Relaxed structures from a DFT study of the aqueous equilibrium [Ce(SO4)(H2O)7]⁺ ⇌ [Ce(SO4)(OH)(H2O)6] + H⁺; ligand, in any protonation state: sulfate

They can include metastable forms and fragments. Learned potentials proposed many of the starting structures.

A dissolved species with 12 outer waters (1 Ce, 40 H, 24 O and 1 S atoms, charge +1, doublet), relaxed in B3LYP-D4 in a continuum of water:
66
pbc="F F F"
Ce 0.361 -0.316 -0.312
O -1.861 -1.116 0.625
S -2.551 -1.014 1.953
O -3.894 -1.608 1.847
O -1.73 -1.69 2.977
O -2.663 0.447 2.288
O 2.669 -1.204 -1.284
O -0.706 1.742 0.812
O 2.305 1.242 0.458
O 0.706 -0.578 2.218
O 0.694 -2.863 0.566
O -0.272 -2.268 -1.981
O -1.882 0.345 -1.659
O 0.895 1.06 -2.393
H 3.136 -1.737 -0.599
H 3.242 -0.439 -1.503
H -1.203 2.302 0.178
H -1.399 1.386 1.415
H 2.93 0.716 1.023
H 2.093 2.052 0.989
H -0.047 -1.059 2.626
H 0.838 0.218 2.787
H 0.11 -3.052 1.318
H 0.314 -3.348 -0.186
H -0.997 -2.043 -2.601
H 0.485 -2.483 -2.572
H -2.439 -0.091 -0.987
H -2.097 1.305 -1.582
H 0.719 0.591 -3.252
H 1.85 1.28 -2.41
O 3.997 -0.253 1.972
H 4.927 -0.061 1.776
H 3.854 -1.173 1.649
O 0.904 1.581 3.9
H 1.444 1.422 4.688
H -0.039 1.618 4.218
O -2.029 -1.155 -3.874
H -2.166 -0.489 -3.156
H -2.902 -1.353 -4.245
O -1.697 1.511 4.598
H -2.092 1.107 3.787
H -2.128 2.375 4.685
O -2.504 2.887 -0.955
H -2.701 3.716 -1.413
H -3.304 2.648 -0.41
O 1.774 3.391 2.052
H 1.462 2.836 2.807
H 2.589 3.811 2.366
O -5.304 -0.58 -0.326
H -4.819 -1.032 0.404
H -4.868 -0.878 -1.138
O -4.428 1.903 0.651
H -3.827 1.47 1.297
H -4.829 1.134 0.185
O 0.492 -0.326 -4.714
H 1.046 -1.1 -4.476
H -0.43 -0.637 -4.585
O 3.411 -2.719 0.865
H 3.915 -3.546 0.877
H 2.457 -2.966 0.878
O 3.616 1.339 -1.875
H 4.394 1.893 -2.034
H 3.298 1.535 -0.96
O 1.97 -2.431 -3.587
H 2.487 -3.2 -3.867
H 2.422 -2.054 -2.793

A dissolved species with 12 outer waters (1 Ce, 38 H, 23 O and 1 S atoms, charge +1, doublet), relaxed in B3LYP-D4 in a continuum of water:
63
pbc="F F F"
Ce 0.523 -1.283 -1.067
O 0.576 -3.638 -1.521
S 0.026 -4.908 -0.907
O 0.561 -5.021 0.471
O 0.457 -6.046 -1.741
O -1.453 -4.799 -0.878
O 2.654 -0.103 -0.082
O -1.794 -2.117 -0.614
O -0.796 0.067 -2.739
O 1.023 -2.418 1.149
O 1.591 2.406 -0.138
O 1.938 -1.302 -3.208
O -0.358 0.545 0.495
H -0.382 0.963 -2.804
H -1.84 -3.105 -0.658
H 0.424 -2.028 1.831
H -0.327 0.148 1.404
H 2.861 -0.999 -3.004
H 2.414 0.846 0.043
H 1.2 3.188 0.313
H 0.836 -3.386 1.091
H 1.613 -0.726 -3.918
H 1.289 2.482 -1.072
H -1.752 0.234 -2.536
H -2.296 -1.833 0.187
H 0.316 1.264 0.44
H 2.925 -0.436 0.788
O 4.347 -0.545 -2.238
H 3.893 -0.296 -1.4
H 4.738 0.277 -2.572
O 0.332 2.546 -2.604
H 0.619 3.055 -3.376
H -0.419 3.057 -2.196
O 0.387 -0.039 5.1
H -0.161 0.559 5.631
H 0.964 0.551 4.568
O -2.924 1.39 0.448
H -1.949 1.212 0.488
H -3.092 2.151 1.024
O -3.412 0.57 -2.137
H -3.78 1.267 -2.701
H -3.363 0.966 -1.237
O -1.643 3.765 -1.22
H -1.128 4.033 -0.422
H -2.209 3.037 -0.91
O -0.039 4.346 0.965
H -0.351 3.835 1.757
H 0.126 5.25 1.272
O -0.742 2.724 3.019
H -1.328 2.04 2.658
H 0.13 2.277 3.111
O -3.129 -1.124 1.592
H -3.27 -0.205 1.262
H -4.004 -1.463 1.836
O 1.755 1.497 3.216
H 2.518 2.083 3.343
H 1.934 1.018 2.39
O 2.026 -5.286 -3.93
H 1.474 -5.541 -3.157
H 2.099 -4.323 -3.86
O -0.615 -0.946 2.717
H -1.581 -1.066 2.6
H -0.431 -0.662 3.642

A dissolved species with 12 outer waters (1 Ce, 38 H, 23 O and 1 S atoms, charge +1, doublet), relaxed in B3LYP-D4 in a continuum of water:
63
pbc="F F F"
Ce 0.379 0.023 -0.354
O 0.876 -2.347 -1.043
S 0.56 -3.716 -0.485
O 1.111 -3.803 0.884
O 1.106 -4.743 -1.371
O -0.941 -3.818 -0.425
O 2.63 1.234 0.05
O -1.534 -1.344 0.605
O -1.715 0.162 -1.859
O 1.46 -1.233 1.664
O 0.013 2.467 -1.025
O 1.269 0.224 -2.813
O -0.463 1.252 1.713
H -1.541 0.717 -2.648
H -1.491 -2.26 0.248
H 0.956 -1.046 2.493
H -0.367 0.75 2.555
H 1.083 -0.616 -3.299
H 2.51 2.196 0.236
H 0.717 3.097 -0.763
H 1.379 -2.206 1.502
H 2.249 0.364 -2.814
H -0.163 2.584 -1.981
H -1.94 -0.746 -2.182
H -1.744 -1.46 1.558
H -0.291 2.206 1.908
H 3.183 0.855 0.779
O 3.895 0.733 -2.346
H 3.569 1.002 -1.454
H 4.255 1.541 -2.742
O -0.589 1.976 -3.672
H 0.208 1.395 -3.615
H -0.609 2.348 -4.565
O 1.946 3.857 0.352
H 1.269 4.046 1.047
H 2.439 4.677 0.203
O -2.17 -2.158 3.181
H -2.123 -3.097 2.857
H -3.084 -2.014 3.469
O 3.962 -0.192 1.933
H 4.072 0.195 2.814
H 3.107 -0.688 1.97
O -1.901 -4.62 2.067
H -1.583 -4.407 1.159
H -2.734 -5.098 1.937
O -2.934 1.6 0.349
H -2.675 1.15 -0.48
H -2.189 1.394 0.952
O -2.44 4.306 0.567
H -2.236 4.695 -0.297
H -2.66 3.359 0.378
O -2.07 -2.44 -2.637
H -2.936 -2.791 -2.892
H -1.761 -3.005 -1.893
O 0.568 -2.229 -3.793
H -0.407 -2.26 -3.737
H 0.824 -2.456 -2.872
O -0.116 -0.519 3.762
H 0.139 -0.428 4.692
H -0.876 -1.15 3.726
O -0.179 3.947 2.025
H -1.008 4.179 1.526
H -0.26 4.36 2.898

A dissolved species (1 Ce, 13 H, 11 O and 1 S atoms, doublet), relaxed in B3LYP-D4 in a continuum of water:
26
pbc="F F F"
Ce -0.366 -0.448 -0.46
O 1.733 -1.048 0.718
S 2.365 -0.394 1.922
O 3.409 -1.262 2.473
O 1.271 -0.172 2.922
O 2.913 0.917 1.489
O 1.472 1.479 -0.78
O 1.303 -1.036 -2.405
O -0.86 -1.662 1.841
O -2.884 0.152 -0.058
O -1.089 1.092 -2.457
O -0.566 1.385 1.535
O -1.302 -2.267 -1.36
H -1.444 1.333 1.942
H 0.904 -1.237 -3.267
H 1.099 2.372 -0.741
H -0.532 1.879 -2.565
H -0.95 -2.903 -1.997
H -3.493 -0.121 -0.763
H -0.189 -1.25 2.432
H 0.046 0.996 2.203
H -1.719 -1.433 2.227
H -3.093 1.084 0.112
H -1.997 1.43 -2.401
H 2.065 1.406 0.009
H 1.903 -0.291 -2.569

A dissolved species (1 Ce, 11 H, 10 O and 1 S atoms, doublet), relaxed in B3LYP-D4 in a continuum of water:
23
pbc="F F F"
Ce 0.099 -0.499 -0.802
O -2.187 -0.222 0.088
S -2.598 0.392 1.406
O -4.048 0.602 1.43
O -1.865 1.693 1.524
O -2.156 -0.528 2.485
O 1.843 0.839 -2.189
O 0.784 0.88 1.42
O -0.768 1.97 -1.07
O 2.366 -1.676 -0.332
O -0.497 -1.651 -2.559
O -0.301 -2.115 1.202
H 2.552 0.31 -2.588
H 2.296 1.56 -1.723
H 1.392 1.6 1.192
H -0.069 1.324 1.637
H -0.073 2.645 -1.13
H -1.211 2.125 -0.205
H 2.523 -1.969 0.58
H 3.154 -1.163 -0.574
H -0.758 -2.154 -3.338
H 0.471 -2.306 1.755
H -0.949 -1.655 1.793

A dissolved species (1 Ce, 9 H, 9 O and 1 S atoms, doublet), relaxed in B3LYP-D4 in a continuum of water:
20
pbc="F F F"
Ce -0.044 -0.964 0.174
O 0.397 -0.12 -2.04
S 0.263 1.219 -2.741
O 0.658 1.073 -4.145
O -1.159 1.643 -2.622
O 1.141 2.186 -2.029
O -2.074 0.491 -0.38
O -1.088 -0.39 2.455
O 1.982 -1.715 1.573
O 1.243 1.294 0.525
O -0.642 -3.034 -0.21
H -2.326 1.148 0.286
H -0.863 -3.944 -0.438
H -1.52 0.477 2.526
H 2.403 -1.063 2.156
H 1.262 1.748 -0.358
H 1.903 -2.525 2.102
H -0.51 -0.453 3.233
H -1.855 1.004 -1.206
H 0.832 1.923 1.138

A dissolved species (1 Ce, 11 H, 10 O and 1 S atoms, doublet), relaxed in B3LYP-D4 in a continuum of water:
23
pbc="F F F"
Ce 0.092 -0.485 -0.811
O -2.186 -0.22 0.092
S -2.594 0.397 1.41
O -4.043 0.61 1.436
O -1.86 1.698 1.523
O -2.151 -0.522 2.489
O 1.83 0.83 -2.222
O 0.787 0.872 1.423
O -0.756 1.983 -1.062
O 2.345 -1.698 -0.332
O -0.489 -1.736 -2.503
O -0.3 -2.113 1.198
H 2.611 0.339 -2.524
H 2.18 1.641 -1.819
H 1.401 1.589 1.2
H -0.063 1.322 1.642
H -1.203 2.133 -0.198
H -0.062 2.658 -1.116
H 2.572 -1.794 0.607
H 3.112 -1.26 -0.734
H -0.756 -2.302 -3.235
H -0.943 -1.652 1.791
H 0.48 -2.291 1.745

A dissolved species (1 Ce, 9 H, 9 O and 1 S atoms, doublet), relaxed in B3LYP-D4 in a continuum of water:
20
pbc="F F F"
Ce -0.526 0.264 0.028
O -1.265 -2.105 0.451
S -0.053 -2.659 1.164
O 0.718 -1.425 1.55
O 0.749 -3.454 0.205
O -0.439 -3.446 2.335
O -2.637 0.826 -0.138
O 1.877 1.329 0.243
O -0.288 1.379 -2.293
O -0.573 1.677 2.181
O 1.002 -1.274 -1.519
H -3.582 1.011 -0.166
H 2.544 0.935 -0.342
H 1.95 2.286 0.099
H 0.608 1.639 -2.558
H -0.843 2.157 -2.461
H 0.268 2.026 2.518
H -1.199 2.417 2.223
H 0.649 -1.412 -2.411
H 1.041 -2.169 -1.108

A dissolved species (1 Ce, 7 H, 8 O and 1 S atoms, doublet), relaxed in B3LYP-D4 in a continuum of water:
17
pbc="F F F"
Ce 0.116 -0.229 -0.259
O 2.32 0.032 0.854
S 1.984 -0.408 2.268
O 2.229 0.686 3.212
O 2.736 -1.618 2.615
O 0.503 -0.709 2.178
O 0.387 0.779 -2.632
O -0.986 2.136 0.025
O 0.321 -2.23 -1.084
O -2.259 -0.863 0.484
H 0.274 0.193 -3.398
H -2.801 -1.362 -0.148
H -1.761 2.351 -0.518
H 0.267 -3.105 -1.486
H -2.827 -0.14 0.798
H -0.108 1.585 -2.846
H -0.395 2.902 -0.061

A dissolved species (1 Ce, 13 H, 11 O and 1 S atoms, doublet), relaxed in B3LYP-D4 in a continuum of water:
26
pbc="F F F"
Ce 0.19 -0.075 0.72
O 1.139 -1.331 -1.206
S 0.523 -1.629 -2.551
O -0.046 -0.343 -3.067
O -0.576 -2.607 -2.339
O 1.543 -2.152 -3.464
O -1.08 -2.345 0.343
O 0.993 1.587 -1.289
O 0.758 -0.868 2.742
O -2.104 0.184 1.965
O -1.779 0.4 -1.049
O 2.737 0.534 0.847
O -0.016 2.41 1.5
H -1.019 -2.548 -0.624
H -2.026 -2.311 0.547
H 0.478 2.407 -1.327
H 0.712 1.068 -2.076
H 1.63 -1.18 3.022
H -2.667 0.908 1.646
H -2.043 0.315 2.925
H -2.537 -0.197 -0.97
H -1.355 0.174 -1.91
H 2.914 1.202 0.164
H 3.062 0.92 1.676
H 0.77 2.954 1.329
H -0.203 2.524 2.445

A dissolved species (1 Ce, 15 H, 12 O and 1 S atoms, doublet), relaxed in B3LYP-D4 in a continuum of water:
29
pbc="F F F"
Ce 0.321 0.217 -0.231
O -2.055 -0.372 0.519
S -2.636 -1.37 1.49
O -2.078 -1.066 2.838
O -4.1 -1.267 1.49
O -2.196 -2.727 1.059
O 1.773 2.261 0.523
O -1.274 -0.504 -2.18
O 0.455 1.942 -2.413
O 2.841 -0.538 0.499
O -1.264 2.254 0.388
O 0.346 -0.042 2.327
O 0.21 -2.334 -0.039
O 1.933 -0.208 -1.945
H 1.733 3.059 -0.027
H 2.714 2.027 0.568
H -1.439 0.206 -2.82
H -2.102 -0.601 -1.677
H 0.919 2.773 -2.232
H 1.169 1.268 -2.566
H 2.859 -0.594 -0.493
H 2.854 -1.456 0.81
H -1.983 1.696 0.74
H -0.958 2.788 1.137
H 1.05 -0.606 2.681
H -0.511 -0.438 2.643
H 0.309 -2.794 -0.886
H -0.676 -2.61 0.326
H 1.786 -0.966 -2.528

A dissolved species (1 Ce, 9 H, 9 O and 1 S atoms, doublet), relaxed in B3LYP-D4 in a continuum of water:
20
pbc="F F F"
Ce -0.024 0.36 -0.574
O 0.631 1.806 1.435
S 1.961 1.169 1.746
O 2.261 0.361 0.504
O 1.805 0.245 2.892
O 2.994 2.174 1.989
O 1.35 -1.445 -1.843
O 0.029 1.636 -2.35
O -1.915 -1.254 -1.316
O -0.11 -1.299 1.527
O -2.194 1.391 0.404
H 0.498 -0.928 2.207
H -2.986 0.833 0.344
H 0.102 2.217 -3.114
H -2.021 -1.352 -2.276
H 0.909 -1.858 -2.602
H -1.847 -2.161 -0.976
H -0.977 -1.353 1.958
H 1.662 -2.184 -1.296
H -2.127 1.642 1.34

A dissolved species (1 Ce, 11 H, 10 O and 1 S atoms, doublet), relaxed in B3LYP-D4 in a continuum of water:
23
pbc="F F F"
Ce -0.165 0.21 -0.129
O 1.619 1.463 1.233
S 1.711 0.523 2.405
O 1.705 1.245 3.677
O 2.919 -0.322 2.256
O 0.483 -0.345 2.26
O 1.169 1.511 -1.939
O -0.701 -2.36 0.051
O -2.673 -0.01 0.833
O -1.329 -0.462 -2.356
O 2.17 -1.058 -0.342
O -1.36 2.149 0.053
H 0.65 1.939 -2.638
H 1.846 0.994 -2.403
H -1.641 -2.592 -0.009
H -0.407 -2.731 0.898
H -2.649 0.965 0.699
H -3.333 -0.345 0.207
H -2.105 -1.04 -2.273
H -1.617 0.269 -2.926
H 2.053 -2.013 -0.467
H 2.636 -0.963 0.521
H -0.982 2.973 0.391

A dissolved species (1 Ce, 11 H, 10 O and 1 S atoms, doublet), relaxed in B3LYP-D4 in a continuum of water:
23
pbc="F F F"
Ce 0.584 -0.747 -0.111
O 1.599 1.289 0.877
S 0.936 2.623 1.128
O 0.689 3.258 -0.192
O 1.79 3.455 1.979
O -0.372 2.337 1.799
O -0.715 -2.882 0.65
O 2.328 -1.979 -0.583
O -0.161 -0.423 2.381
O 0.875 1.12 -1.902
O -0.745 -1.458 -2.236
O -1.654 0.7 -0.026
H 0.79 1.984 -1.426
H -0.565 -2.358 -2.55
H 3.094 -2.527 -0.784
H -0.317 0.547 2.434
H -1.877 1.16 -0.85
H -0.696 -3.624 0.024
H -1.002 -0.837 2.629
H -1.709 -1.416 -2.133
H 0.196 1.129 -2.593
H -1.653 -2.76 0.869
H -1.417 1.41 0.616

A dissolved species (1 Ce, 7 H, 8 O and 1 S atoms, doublet), relaxed in B3LYP-D4 in a continuum of water:
17
pbc="F F F"
Ce 0.096 0.34 -0.717
O 1.46 1.462 1.054
S 0.396 1.682 2.108
O -0.888 1.45 1.35
O 0.461 3.035 2.655
O 0.539 0.648 3.156
O 0.451 -1.426 1.25
O -0.061 1.703 -2.409
O -2.232 -0.687 -0.784
O 1.552 -1.386 -1.915
H 1.496 -1.479 -2.88
H -0.27 -2.067 1.353
H -2.504 -1.155 -1.59
H -0.1 2.36 -3.113
H 1.611 -2.29 -1.566
H 0.477 -0.922 2.095
H -2.483 -1.268 -0.047
